Relaxed crystal structures

Na2AuGe (P63/mmc), relaxed in r2SCAN:
{"group": "P6_3/mmc", "cell": {"a": 4.491, "c": 10.14}, "sites": [["Na", "4f", "1/3", "2/3", 0.5872], ["Au", "2b", 0, 0, 0.25], ["Ge", "2c", "1/3", "2/3", 0.25]]}

Na2PdGe (P63/mmc), relaxed in r2SCAN:
{"group": "P6_3/mmc", "cell": {"a": 4.324, "c": 10.702}, "sites": [["Na", "4f", "1/3", "2/3", 0.589], ["Pd", "2b", 0, 0, 0.25], ["Ge", "2c", "1/3", "2/3", 0.25]]}

NaPtGe (I-42m), relaxed in r2SCAN:
{"group": "I-42m", "cell": {"a": 7.886, "c": 7.591}, "sites": [["Na", "8g", 0.3046, 0, 0.5], ["Pt", "8i", 0.1436, 0.1436, 0.1531], ["Ge", "8i", 0.3277, 0.3277, 0.3209]]}

NaNiGe (I-42m), relaxed in r2SCAN:
{"group": "I-42m", "cell": {"a": 7.488, "c": 7.344}, "sites": [["Na", "8g", 0.3103, 0, 0.5], ["Ni", "8i", 0.1328, 0.1328, 0.1347], ["Ge", "8i", 0.3242, 0.3242, 0.3134]]}

NaRhGe (I-42m), relaxed in r2SCAN:
{"group": "I-42m", "cell": {"a": 7.73, "c": 7.514}, "sites": [["Na", "8g", 0.3061, 0, 0.5], ["Rh", "8i", 0.1349, 0.1349, 0.1391], ["Ge", "8i", 0.3245, 0.3245, 0.316]]}

Na3Rh4Ge4 (I-43m), relaxed in r2SCAN:
{"group": "I-43m", "cell": {"a": 7.499}, "sites": [["Na", "6b", 0, 0.5, 0.5], ["Rh", "8c", 0.1347, 0.1347, 0.1347], ["Ge", "8c", 0.3161, 0.3161, 0.3161]]}

NaIrGe (I-42m), relaxed in r2SCAN:
{"group": "I-42m", "cell": {"a": 7.724, "c": 7.514}, "sites": [["Na", "8g", 0.3061, 0, 0.5], ["Ir", "8i", 0.1345, 0.1345, 0.139], ["Ge", "8i", 0.3214, 0.3214, 0.3137]]}

NaRuGe (I-42m), relaxed in r2SCAN:
{"group": "I-42m", "cell": {"a": 7.738, "c": 7.551}, "sites": [["Na", "8g", 0.3078, 0, 0.5], ["Ru", "8i", 0.1295, 0.1295, 0.1318], ["Ge", "8i", 0.3206, 0.3206, 0.3123]]}

NaPdGe (I-42m), relaxed in r2SCAN:
{"group": "I-42m", "cell": {"a": 7.906, "c": 7.635}, "sites": [["Na", "8g", 0.3049, 0, 0.5], ["Pd", "8i", 0.1401, 0.1401, 0.1461], ["Ge", "8i", 0.3267, 0.3267, 0.3178]]}

Na2LiGe (F-43m), relaxed in r2SCAN:
{"group": "F-43m", "cell": {"a": 6.958}, "sites": [["Ge", "4a", 0, 0, 0], ["Na", "4b", 0.5, 0.5, 0.5], ["Na", "4c", 0.25, 0.25, 0.25], ["Li", "4d", 0.75, 0.75, 0.75]]}
